Relaxed surfaces of Mn2GaNi3 (I4/mmm)

Miller indices refer to the conventional cell with roughly a = 4.0 Å, c = 18.6 Å. A slab's termination, or an adsorbate's site, needn't be the most stable one. Unless it was free, the lattice is the bulk crystal's, which may come from another functional.

A (116) slab (12 Ga, 24 Mn and 36 Ni atoms, net moment 113.6 μB), relaxed in r2SCAN:
72
Lattice="5.5963 0 0 0 12.5338 0 0 0 24.697" pbc="T T F"
Mn 0 3.526 6.995
Mn 2.798 3.521 7.018
Mn 2.798 11.825 7.042
Ga 0 11.858 7.04
Ga 0 7.665 7.139
Mn 2.798 7.716 7.132
Ni 1.353 1.4 7.203
Ni 4.244 1.4 7.203
Ni 1.305 9.765 7.344
Ni 4.292 9.765 7.344
Ni 1.362 5.615 7.353
Ni 4.234 5.615 7.353
Mn 2.798 1.45 9.133
Ni 1.396 3.544 9.143
Ni 4.2 3.544 9.143
Mn 0 1.46 9.181
Ni 1.4 11.876 9.187
Ni 4.197 11.876 9.187
Mn 0 5.64 9.319
Ga 2.798 5.655 9.299
Ni 1.401 7.726 9.3
Ni 4.196 7.726 9.3
Ga 2.798 9.802 9.265
Mn 0 9.801 9.351
Ni 1.405 1.552 11.247
Ni 4.192 1.552 11.247
Ga 0 3.642 11.24
Mn 2.798 3.636 11.232
Mn 0 12 11.247
Mn 2.798 11.997 11.257
Ni 1.404 5.729 11.385
Ni 4.192 5.729 11.385
Ga 0 7.805 11.366
Mn 2.798 7.815 11.373
Ni 1.411 9.906 11.382
Ni 4.185 9.906 11.382
Mn 0 1.675 13.324
Ga 2.798 1.685 13.331
Ni 1.394 3.762 13.312
Ni 4.203 3.762 13.312
Ni 1.387 12.118 13.314
Ni 4.209 12.118 13.314
Mn 0 10.027 13.44
Ga 2.798 5.848 13.457
Mn 0 5.854 13.465
Ni 1.394 7.938 13.45
Ni 4.203 7.938 13.45
Mn 2.798 10.024 13.45
Mn 2.798 12.223 15.346
Ni 1.397 1.764 15.397
Ni 4.199 1.764 15.397
Ga 0 3.836 15.398
Mn 2.798 3.85 15.378
Ga 0 12.222 15.432
Mn 2.798 8.031 15.516
Ni 1.399 10.148 15.51
Ni 4.198 10.148 15.51
Ni 1.402 5.947 15.554
Ni 4.195 5.947 15.554
Mn 0 8.04 15.564
Ni 1.436 3.875 17.344
Ni 4.16 3.875 17.344
Ni 1.493 12.259 17.353
Ni 4.103 12.259 17.353
Ni 1.446 8.091 17.494
Ni 4.151 8.091 17.494
Mn 0 1.774 17.565
Ga 2.798 1.826 17.558
Mn 0 5.969 17.679
Mn 2.798 5.964 17.702
Mn 0 10.199 17.655
Ga 2.798 10.166 17.657

A (118) slab (12 Ga, 24 Mn and 36 Ni atoms, net moment 113.3 μB), relaxed in r2SCAN with the first 28 atoms held:
72
Lattice="5.5963 0 0 2.7982 14.5569 0 0 0 24.7302" pbc="T T F"
Ga 2.798 12.249 10.434
Mn 5.596 12.24 10.423
Ni 4.197 14.305 10.718
Ni 6.995 14.305 10.718
Mn 2.798 1.814 11.014
Ga 5.596 1.804 11.003
Ni 1.399 3.87 11.299
Ni 4.197 3.87 11.299
Mn 2.798 5.951 11.613
Mn 5.596 5.951 11.613
Ni 4.197 8.032 11.927
Ni 6.995 8.032 11.927
Mn 2.798 10.088 12.212
Ga 5.596 10.098 12.223
Ni 4.197 12.154 12.507
Ni 6.995 12.154 12.507
Mn 2.798 14.219 12.803
Ga 5.596 14.21 12.792
Ni 1.399 1.719 13.088
Ni 4.197 1.719 13.088
Mn 2.798 3.8 13.402
Mn 5.596 3.8 13.402
Ni 1.399 5.88 13.716
Ni 4.197 5.88 13.716
Ga 2.798 7.946 14.012
Mn 5.596 7.937 14.001
Ni 4.197 10.002 14.296
Ni 6.995 10.002 14.296
Ni 1.351 4.422 7.399
Ni 4.245 4.422 7.399
Mn 2.798 6.429 7.411
Ga 5.596 6.448 7.369
Ni 4.246 8.417 7.899
Ni 6.947 8.417 7.899
Mn 5.596 10.506 7.929
Mn 2.798 10.491 7.961
Mn 0 -0.001 8.545
Ni 4.225 12.5 8.5
Ni 6.967 12.5 8.5
Ga 5.596 14.537 8.567
Ni 1.424 1.989 8.989
Ni 4.172 1.989 8.989
Ga 2.798 4.008 9.248
Mn 5.596 4.009 9.286
Ni 1.399 6.088 9.539
Ni 4.197 6.088 9.539
Mn 2.798 8.168 9.815
Mn 5.596 8.165 9.861
Ni 4.201 10.212 10.089
Ni 6.992 10.212 10.089
Mn 5.596 12.037 14.538
Ga 2.798 12.026 14.555
Ni 4.2 14.071 14.923
Ni 6.993 14.071 14.923
Mn 2.798 1.555 15.137
Mn 5.596 1.565 15.167
Ni 1.393 3.679 15.464
Ni 4.204 3.679 15.464
Ga 5.596 5.724 15.846
Mn 2.798 5.718 15.922
Ni 4.259 7.771 15.959
Ni 6.934 7.771 15.959
Mn 2.798 9.732 16.467
Ga 5.596 9.767 16.46
Ni 4.234 11.788 16.482
Ni 6.959 11.788 16.482
Mn 2.798 13.764 17.045
Ni 1.409 1.294 17.103
Ni 4.187 1.294 17.103
Mn 5.596 13.779 17.075
Ga 2.798 3.216 17.451
Mn 5.596 3.335 17.511

A (100) slab (12 Ga, 24 Mn and 36 Ni atoms, net moment 113.4 μB), relaxed in r2SCAN:
72
Lattice="3.9572 0 0 0 18.6149 0 0 0 24.173" pbc="T T F"
Mn 1.979 0 6.991
Mn 1.979 3.377 7.037
Ga 1.979 6.32 7.049
Ga 1.979 12.295 7.049
Mn 1.979 15.238 7.037
Mn 1.979 9.307 7.082
Ni 0 1.716 7.247
Ni 0 16.899 7.247
Ni 0 4.964 7.322
Ni 0 7.687 7.332
Ni 0 10.928 7.332
Ni 0 13.651 7.322
Mn 0 0 8.95
Ni 1.979 1.665 8.957
Ni 1.979 16.95 8.957
Ga 0 3.274 9.079
Ga 0 15.341 9.079
Ni 1.979 4.8 9.172
Ni 1.979 7.825 9.215
Mn 0 9.307 9.171
Ni 1.979 10.79 9.215
Ni 1.979 13.815 9.172
Mn 0 6.312 9.284
Mn 0 12.303 9.284
Mn 1.979 0 10.875
Ni 0 1.572 10.936
Ni 0 17.043 10.936
Mn 1.979 3.11 11.018
Mn 1.979 15.505 11.018
Ni 0 4.684 11.141
Ni 0 13.93 11.141
Ga 1.979 6.26 11.189
Ga 1.979 12.355 11.189
Ni 0 7.823 11.252
Mn 1.979 9.307 11.257
Ni 0 10.792 11.252
Mn 0 0 12.916
Ni 1.979 1.484 12.921
Ni 1.979 17.13 12.921
Ga 0 3.048 12.984
Ni 1.979 4.623 13.032
Ni 1.979 13.992 13.032
Ga 0 15.567 12.984
Mn 0 6.198 13.155
Ni 1.979 7.735 13.237
Ni 1.979 10.88 13.237
Mn 0 12.417 13.155
Mn 0 9.307 13.298
Mn 1.979 2.995 14.889
Mn 1.979 15.619 14.889
Mn 1.979 0 15.003
Ni 0 1.482 14.958
Ni 0 4.508 15.001
Ni 0 14.107 15.001
Ni 0 17.132 14.958
Ga 1.979 6.033 15.094
Ga 1.979 12.582 15.094
Ni 0 7.642 15.216
Mn 1.979 9.307 15.223
Ni 0 10.973 15.216
Ni 1.979 1.621 16.841
Ni 1.979 16.994 16.841
Ni 1.979 4.344 16.851
Ni 1.979 7.592 16.926
Ni 1.979 11.023 16.926
Ni 1.979 14.271 16.851
Mn 0 0 17.091
Ga 0 2.988 17.124
Mn 0 5.93 17.136
Mn 0 12.685 17.136
Ga 0 15.627 17.124
Mn 0 9.307 17.182

A (101) slab (6 Ga, 12 Mn and 18 Ni atoms, net moment 56.6 μB), relaxed in r2SCAN with the first 14 atoms held:
36
Lattice="3.9572 0 0 -1.9786 9.5154 0 0 0 25.5703" pbc="T T F"
Ni 1.979 3.729 10.689
Mn 0 5.243 11.011
Ni 1.979 6.744 11.33
Mn 0 8.281 11.657
Ni 0 0.303 11.983
Mn 1.979 1.804 12.302
Ni 0 3.318 12.624
Ga 1.979 4.818 12.943
Ni 0 6.332 13.265
Mn 1.979 7.87 13.592
Ni 0 9.407 13.919
Ga 0 1.407 14.241
Ni 1.979 2.906 14.56
Mn 0 4.42 14.881
Mn 0 6.021 7.198
Ni 1.979 7.568 7.685
Mn 0 9.159 7.706
Ni 0 1.113 8.26
Mn 1.979 2.698 8.268
Ni 0 4.099 8.836
Ga 1.979 5.534 8.999
Ni 0 7.162 9.405
Mn 1.979 8.724 9.747
Ni 1.979 0.741 10.036
Ga 0 2.237 10.393
Ni 1.979 5.927 15.233
Mn 0 7.439 15.563
Ni 1.979 8.947 15.833
Mn 1.979 0.985 16.094
Ni 0 2.566 16.548
Ga 1.979 4.006 16.939
Ni 0 5.476 17.023
Mn 1.979 7.044 17.573
Ni 0 8.688 17.667
Ga 0 0.519 18.138
Ni 1.979 1.892 18.17

A (116) slab with C added as an adsorbate (1 C, 8 Ga, 16 Mn and 24 Ni atoms, net moment 73.5 μB), relaxed in r2SCAN with the first 24 atoms held:
49
Lattice="5.5963 0 0 0 12.5338 0 0 0 20.5412" pbc="T T F"
Mn 0 3.467 5.666
Mn 2.798 3.452 5.722
Ga 0 7.625 5.855
Mn 2.798 7.684 5.852
Ga 0 11.804 5.859
Mn 2.798 11.763 5.869
Ni 1.343 1.352 5.987
Ni 4.254 1.352 5.987
Ni 1.363 5.564 6.02
Ni 4.233 5.564 6.02
Ni 1.297 9.715 6.174
Ni 4.299 9.715 6.174
Ni 1.382 3.477 7.808
Ni 4.215 3.477 7.808
Mn 2.798 1.368 7.915
Mn 0 1.38 7.977
Mn 0 5.567 7.988
Ga 2.798 5.58 7.968
Ni 1.396 7.654 7.999
Ni 4.2 7.654 7.999
Ni 1.39 11.81 8.013
Ni 4.206 11.81 8.013
Ga 2.798 9.733 8.101
Mn 0 9.729 8.196
Mn 2.798 3.508 9.823
Ga 0 3.509 9.929
Ni 1.4 1.446 10.038
Ni 4.197 1.446 10.038
Ni 1.393 5.572 10.062
Ni 4.203 5.572 10.062
Ga 0 7.65 10.067
Mn 2.798 7.671 10.061
Mn 0 11.88 10.124
Mn 2.798 11.863 10.069
Ni 1.414 9.764 10.232
Ni 4.182 9.764 10.232
Ni 1.616 3.52 11.918
Ni 3.981 3.52 11.918
Ni 1.406 7.67 12.021
Ni 4.19 7.67 12.021
Ni 1.432 11.886 12.055
Ni 4.165 11.886 12.055
Ga 2.798 1.377 12.15
Mn 0 1.529 12.236
Ga 2.798 5.667 12.16
Mn 0 5.5 12.267
Mn 0 9.79 12.324
Mn 2.798 9.77 12.367
C 0 3.508 12.657

A (116) slab with O added as an adsorbate (8 Ga, 16 Mn, 24 Ni and 1 O atoms, net moment 74.6 μB), relaxed in r2SCAN with the first 24 atoms held:
49
Lattice="5.5963 0 0 0 12.5338 0 0 0 20.5412" pbc="T T F"
Mn 0 3.467 5.666
Mn 2.798 3.452 5.722
Ga 0 7.625 5.855
Mn 2.798 7.684 5.852
Ga 0 11.804 5.859
Mn 2.798 11.763 5.869
Ni 1.343 1.352 5.987
Ni 4.254 1.352 5.987
Ni 1.363 5.564 6.02
Ni 4.233 5.564 6.02
Ni 1.297 9.715 6.174
Ni 4.299 9.715 6.174
Ni 1.382 3.477 7.808
Ni 4.215 3.477 7.808
Mn 2.798 1.368 7.915
Mn 0 1.38 7.977
Mn 0 5.567 7.988
Ga 2.798 5.58 7.968
Ni 1.396 7.654 7.999
Ni 4.2 7.654 7.999
Ni 1.39 11.81 8.013
Ni 4.206 11.81 8.013
Ga 2.798 9.733 8.101
Mn 0 9.729 8.196
Mn 2.795 3.501 9.84
Ga 0 3.494 9.941
Ni 1.411 1.409 10.029
Ni 4.189 1.414 10.023
Ni 4.196 5.576 10.042
Ni 1.397 5.601 10.082
Ga 0.005 7.663 10.072
Mn 2.795 7.67 10.064
Mn 2.806 11.84 10.055
Mn 5.596 11.853 10.119
Ni 1.423 9.76 10.207
Ni 4.181 9.752 10.252
Ni 1.504 3.439 11.865
Ni 4.091 3.434 11.865
Ni 4.176 7.585 11.99
Ni 1.461 11.853 12.026
Ni 1.406 7.492 12.082
Ni 4.147 11.813 12.051
Ga 2.806 1.364 12.189
Mn 5.594 1.41 12.177
Mn 5.578 5.432 12.203
Ga 2.816 5.505 12.188
Mn 5.593 9.726 12.345
Mn 2.8 9.707 12.409
O 1.377 8.917 13.326

A (116) slab (8 Ga, 16 Mn and 24 Ni atoms, net moment 75.1 μB), relaxed in r2SCAN with the first 24 atoms held:
48
Lattice="5.5963 0 0 0 12.5338 0 0 0 20.5412" pbc="T T F"
Mn 0 3.467 5.666
Mn 2.798 3.452 5.722
Ga 0 7.625 5.855
Mn 2.798 7.684 5.852
Ga 0 11.804 5.859
Mn 2.798 11.763 5.869
Ni 1.343 1.352 5.987
Ni 4.254 1.352 5.987
Ni 1.363 5.564 6.02
Ni 4.233 5.564 6.02
Ni 1.297 9.715 6.174
Ni 4.299 9.715 6.174
Ni 1.382 3.477 7.808
Ni 4.215 3.477 7.808
Mn 2.798 1.368 7.915
Mn 0 1.38 7.977
Mn 0 5.567 7.988
Ga 2.798 5.58 7.968
Ni 1.396 7.654 7.999
Ni 4.2 7.654 7.999
Ni 1.39 11.81 8.013
Ni 4.206 11.81 8.013
Ga 2.798 9.733 8.101
Mn 0 9.729 8.196
Mn 2.798 3.504 9.843
Ga 0 3.5 9.942
Ni 1.409 1.421 10.028
Ni 4.188 1.421 10.028
Ni 1.402 5.579 10.049
Ni 4.193 5.579 10.047
Ga 0 7.652 10.076
Mn 2.798 7.667 10.055
Mn 2.798 11.848 10.065
Mn 0 11.862 10.125
Ni 1.417 9.752 10.236
Ni 4.179 9.753 10.236
Ni 1.503 3.502 11.868
Ni 4.093 3.502 11.867
Ni 4.162 7.65 12.021
Ni 1.434 7.65 12.02
Ni 1.454 11.865 12.054
Ni 4.143 11.864 12.054
Ga 2.799 1.413 12.184
Mn 0 1.455 12.174
Mn 5.595 5.531 12.202
Ga 2.798 5.593 12.2
Mn 0 9.765 12.323
Mn 2.798 9.749 12.379
